Relaxed surfaces of ScCa2NbO6 (P21/c)

Miller indices refer to the conventional cell with roughly a = 5.5 Å, b = 5.7 Å, c = 9.6 Å, beta = 124.9°. A slab's termination, or an adsorbate's site, needn't be the most stable one. Unless it was free, the lattice is the bulk crystal's, which may come from another functional.

A (10-1) slab (8 Ca, 4 Nb, 24 O and 4 Sc atoms), relaxed in r2SCAN:
40
Lattice="5.658 0 0 0 7.8523 0 0 0 25.5298" pbc="T T F"
O 3.673 0.074 7.779
O 3.874 3.88 7.792
O 0.276 5.793 8.054
Ca 2.632 5.935 8.335
Ca 2.649 1.972 8.557
O 0.27 2.073 8.613
Sc 5.377 7.809 8.594
Nb 5.478 4.012 8.709
O 1.714 4.196 9.64
O 1.701 7.549 9.817
O 4.71 4.256 10.382
O 4.596 7.508 10.418
O 3.12 1.914 10.813
Nb 2.836 0.007 11.342
Sc 2.803 3.911 11.342
Ca 0.334 5.941 11.395
Ca 5.408 1.952 11.507
O 2.697 5.946 11.878
O 1.268 0.443 12.479
O 1.171 3.519 12.53
O 4 0.42 13
O 4.097 3.496 13.051
O 5.526 5.846 13.652
Ca 2.579 1.987 14.023
Ca 3.163 5.85 14.135
Sc 5.631 0.028 14.188
Nb 0.007 3.933 14.188
O 0.291 2.025 14.717
O 1.767 4.283 15.112
O 1.881 7.536 15.148
O 4.529 4.242 15.713
O 4.543 7.595 15.889
Nb 2.649 7.779 16.821
O 3.099 1.866 16.917
Sc 2.548 3.983 16.936
Ca 5.478 1.967 16.973
Ca 5.461 5.856 17.195
O 3.105 5.999 17.476
O 1.045 0.06 17.738
O 0.844 3.865 17.751

A (001) slab (8 Ca, 4 Nb, 24 O and 4 Sc atoms), relaxed in r2SCAN with the first 14 atoms held:
40
Lattice="5.4849 0 0 0 5.658 0 0 0 29.2404" pbc="T T F"
O 1.686 4.468 13.032
O 1.146 1.719 13.066
Sc 0.005 0 13.455
Nb 2.748 2.829 13.455
O 4.349 3.939 13.844
O 3.809 1.19 13.878
Ca 5.421 2.537 15.407
O 2.212 3.021 15.362
Ca 2.82 5.366 15.429
O 0.544 0.192 15.474
O 3.891 1.11 16.992
O 4.431 4.019 16.958
Nb 0.008 0 17.381
Sc 2.751 2.829 17.381
O 2.267 3.071 7.539
O 0.462 0.228 7.627
Ca 0.148 2.52 7.771
Ca 2.634 5.274 7.778
O 4.466 3.978 9.125
O 3.82 1.048 9.164
Sc 2.756 2.794 9.478
Nb 5.459 5.64 9.506
O 1.001 1.699 9.893
O 1.637 4.604 9.868
O 4.964 5.47 11.439
Ca 2.682 0.296 11.498
Ca 0.063 3.121 11.524
O 3.275 2.634 11.552
O 1.08 1.628 17.815
O 1.597 4.532 17.809
O 4.949 5.492 19.316
O 3.335 2.675 19.374
Ca 0.16 3.101 19.45
Ca 2.626 0.224 19.481
O 1.234 1.601 20.909
O 1.554 4.324 20.952
Nb 2.886 2.84 21.187
Sc 5.418 0.063 21.273
O 3.795 1.231 21.674
O 4.267 3.995 21.657

A (010) slab (8 Ca, 4 Nb, 24 O and 4 Sc atoms), relaxed in r2SCAN:
40
Lattice="5.4849 0 0 -0.0054 7.8523 0 0 0 25.8875" pbc="T T F"
O 1.09 0.13 7.782
O 0.877 3.805 7.82
O 3.252 1.874 8.361
Ca 0.142 5.852 8.468
Sc 2.553 3.837 8.697
Nb 2.603 0.111 8.84
Ca 5.449 1.98 8.801
O 2.481 5.953 8.811
O 4.439 7.538 9.668
O 4.443 4.293 9.886
O 1.76 0.445 10.454
O 1.681 3.559 10.505
Ca 2.82 5.801 11.234
O 4.949 2.011 11.319
Sc 5.407 0.001 11.476
Nb 5.446 3.902 11.484
O 0.526 5.839 11.632
Ca 2.674 2.011 11.952
O 3.896 4.293 12.655
O 3.799 7.428 12.68
O 1.156 0.367 13.232
O 1.059 3.502 13.208
Ca 5.414 5.938 13.935
O 3.272 1.913 14.256
Sc 2.662 3.927 14.411
Nb 2.701 7.828 14.404
O 2.204 5.937 14.568
Ca 0.08 1.874 14.653
O 4.499 4.371 15.434
O 4.421 7.485 15.383
O 1.703 0.367 16.001
O 1.7 3.612 16.22
Nb 5.343 4.037 17.047
O 5.226 2.027 17.077
Ca 2.704 5.906 17.086
Sc 5.293 7.764 17.191
Ca 2.887 1.926 17.42
O 0.507 5.8 17.526
O 3.83 4.056 18.106
O 3.617 7.731 18.068

A (11-3) slab (16 Ca, 8 Nb, 48 O and 8 Sc atoms), relaxed in r2SCAN:
80
Lattice="7.8802 0 0 0.2409 11.1246 0 0 0 25.8618" pbc="T T F"
O 7.641 1.145 7.806
O 3.857 4.705 7.832
O 0.171 6.658 7.816
O 3.914 10.343 7.905
O 6.123 8.593 8.207
Ca 6.029 10.985 8.498
Ca 5.967 5.519 8.617
Ca 1.977 11.093 8.648
Sc 3.9 3.056 8.752
O 6.019 3.229 8.753
Ca 2.166 5.79 8.795
Sc 4.098 8.645 8.755
O 1.945 2.344 8.862
Nb 7.843 2.606 8.934
Nb 7.87 8.149 8.89
O 2.01 8.324 9.012
O 0.401 4.478 9.649
O 7.856 10.069 9.68
O 4.293 6.64 9.824
O 4.505 1.169 10.027
O 7.404 7.236 10.423
O 7.63 1.817 10.598
O 3.68 3.916 10.568
O 4.437 9.439 10.565
O 2.053 0.072 11.004
Ca 1.94 2.597 11.432
O 2.13 6.13 11.442
Nb 3.986 0.054 11.515
Ca 5.643 2.75 11.476
Sc 0.13 5.476 11.454
Nb 4.05 5.666 11.487
Sc 0.274 11.018 11.514
O 5.962 5.064 11.559
Ca 2.449 8.473 11.656
Ca 6.179 8.541 11.87
O 6.128 11.012 12.086
O 3.68 1.65 12.641
O 4.441 7.222 12.626
O 0.508 9.303 12.596
O 0.613 3.946 12.74
O 3.69 9.969 13.122
O 0.383 1.14 13.221
O 7.743 6.692 13.236
O 3.796 4.612 13.266
O 6.056 2.902 13.775
Ca 6.005 5.373 13.992
Ca 1.855 5.442 14.206
Nb 0.076 2.736 14.347
Sc 4.029 2.896 14.348
O 6.222 8.851 14.303
Ca 6.299 0.039 14.386
Ca 2.123 0.193 14.43
O 2.173 7.784 14.42
Nb 0.253 8.248 14.375
Sc 4.174 8.439 14.407
O 2.009 2.718 14.857
O 4.313 0.972 15.263
O 7.747 4.475 15.297
O 0.623 9.998 15.294
O 4.779 6.679 15.438
O 7.438 1.621 15.835
O 7.891 7.275 16.038
O 4.328 3.845 16.182
O 3.902 9.436 16.213
O 2.293 5.59 16.85
Nb 4.1 0.184 16.928
O 2.117 0.446 17
Nb 4.314 5.766 16.972
Sc 0.206 5.269 17.107
Ca 2.137 8.124 17.067
O 6.165 10.685 17.109
Sc 0.404 10.859 17.11
Ca 2.326 2.822 17.214
Ca 6.217 8.396 17.245
Ca 6.155 2.929 17.364
O 6.06 5.322 17.655
O 0.39 3.571 17.957
O 4.133 7.256 18.046
O 0.447 9.209 18.03
O 4.302 1.645 18.056

A (111) slab (16 Ca, 8 Nb, 48 O and 8 Sc atoms), relaxed in r2SCAN:
80
Lattice="7.8802 0 0 -0.2484 11.1191 0 0 0 25.7095" pbc="T T F"
O 3.54 4.021 7.624
O 7.663 7.46 7.733
O 0.201 1.873 7.78
O 3.633 9.33 7.84
O 5.713 10.981 8.173
Ca 5.836 8.476 8.448
Ca 1.67 8.43 8.595
Sc 0.056 0.227 8.72
Ca 2.109 2.564 8.705
Ca 6.219 2.754 8.691
O 5.877 5.091 8.679
Sc -0.048 5.819 8.678
Nb 3.878 5.353 8.803
O 2.088 6.142 8.794
Nb 3.913 10.893 8.821
O 1.905 11.117 8.974
O 4.244 1.723 9.462
O 0.446 3.893 9.829
O 4.494 7.132 9.788
O 7.485 9.423 9.857
O 7.416 1.234 10.368
O 3.621 4.467 10.415
O 7.654 6.643 10.517
O 4.229 10.127 10.482
O 1.92 8.366 10.953
Ca 1.817 5.748 11.321
O 2.023 2.157 11.384
Sc 4.064 2.639 11.386
Nb 0.139 2.82 11.406
Ca 5.742 5.653 11.354
Sc 3.956 8.242 11.444
O 6.065 3.31 11.457
Nb -0.003 8.398 11.47
Ca 2.135 10.964 11.602
Ca 6.035 10.949 11.786
O 5.973 8.356 12.022
O 0.244 10.048 12.526
O 4.473 1.039 12.59
O 0.607 4.286 12.63
O 3.617 6.575 12.592
O 7.706 1.681 13.119
O 0.434 7.264 13.118
O 3.444 9.554 13.08
O 3.807 3.791 13.183
O 5.959 5.483 13.687
Ca 5.897 2.89 13.923
Ca 1.916 2.875 14.108
Nb 4.055 5.442 14.239
Sc 0.236 0.082 14.323
O 2.277 0.563 14.326
Sc 0.096 5.598 14.265
O 5.866 10.529 14.252
Nb 3.912 11.02 14.304
Ca 2.234 8.091 14.389
Ca 6.189 8.186 14.356
O 2.131 5.473 14.757
O 7.703 3.712 15.228
O 4.277 7.196 15.193
O 4.764 1.486 15.342
O 0.43 9.372 15.295
O 4.446 4.416 15.852
O 7.438 6.707 15.922
O 3.605 9.946 15.881
O 0.055 0.997 16.247
O 2.147 2.722 16.736
Nb 0.138 2.947 16.888
O 1.964 7.698 16.916
Nb 0.173 8.486 16.906
Ca 2.191 0.156 17.004
Sc 4.243 2.494 16.989
Sc 4.099 8.02 17.032
O 6.055 8.748 17.03
Ca 5.712 11.086 17.018
Ca 2.381 5.41 17.115
Ca 6.095 5.364 17.261
O 6.218 2.859 17.536
O 4.098 0.848 17.929
O 0.418 4.509 17.869
O 4.268 6.38 17.976
O 0.512 9.818 18.085

A (11-1) slab (12 Ca, 6 Nb, 36 O and 6 Sc atoms), relaxed in r2SCAN with the first 20 atoms held:
60
Lattice="7.8523 0 0 0.0038 7.8802 0 0 0 25.6387" pbc="T T F"
O 5.841 7.399 11.448
O 0.43 5.611 11.589
O 3.544 5.724 11.591
O 1.913 3.184 11.715
Nb 0.006 3.695 11.968
Sc 3.932 3.695 11.968
Sc 0.008 7.635 11.968
Nb 3.934 7.635 11.968
O 5.951 4.207 12.22
O 4.32 1.667 12.345
O 7.434 1.78 12.346
O 2.027 7.872 12.487
Ca 1.959 5.765 13.683
Ca 1.98 1.923 13.784
O 0.396 4.013 13.89
O 4.358 7.198 13.87
O 3.51 4.011 14.003
O 7.472 7.196 13.983
Ca 5.884 1.406 14.089
Ca 5.908 5.444 14.19
O 5.792 3.77 7.467
O 0.193 1.729 7.684
O 3.661 1.876 7.768
O 1.883 7.397 7.825
Sc 7.791 3.767 8.04
Nb 4.055 3.701 8.138
Sc 3.91 7.737 8.112
Nb 0.041 7.796 8.193
O 2.012 3.913 8.348
O 5.932 0.002 8.39
O 4.053 5.68 8.475
O 7.679 5.791 8.458
Ca 1.968 1.956 9.656
Ca 1.979 5.804 9.691
O 0.361 0.287 10
O 4.409 3.358 9.955
O 7.479 3.364 10.003
Ca 5.903 5.595 9.993
O 3.543 0.234 10.06
Ca 5.915 1.563 10.212
O 5.822 3.32 15.486
O 0.48 1.547 15.579
O 3.496 1.687 15.573
O 1.921 6.996 15.63
Nb 3.88 3.586 15.933
Nb 0.009 7.509 15.927
Sc 3.96 7.538 15.939
Sc 0.033 3.555 15.977
O 5.96 0.193 16.122
O 4.319 5.503 16.299
O 7.4 5.595 16.256
O 2.02 3.878 16.527
Ca 1.975 1.612 17.573
Ca 2.093 5.976 17.626
O 4.331 3.223 17.837
Ca 5.93 4.916 17.831
O 0.416 7.725 17.818
Ca 5.847 1.561 17.879
O 7.381 3.196 17.922
O 3.526 7.807 17.894
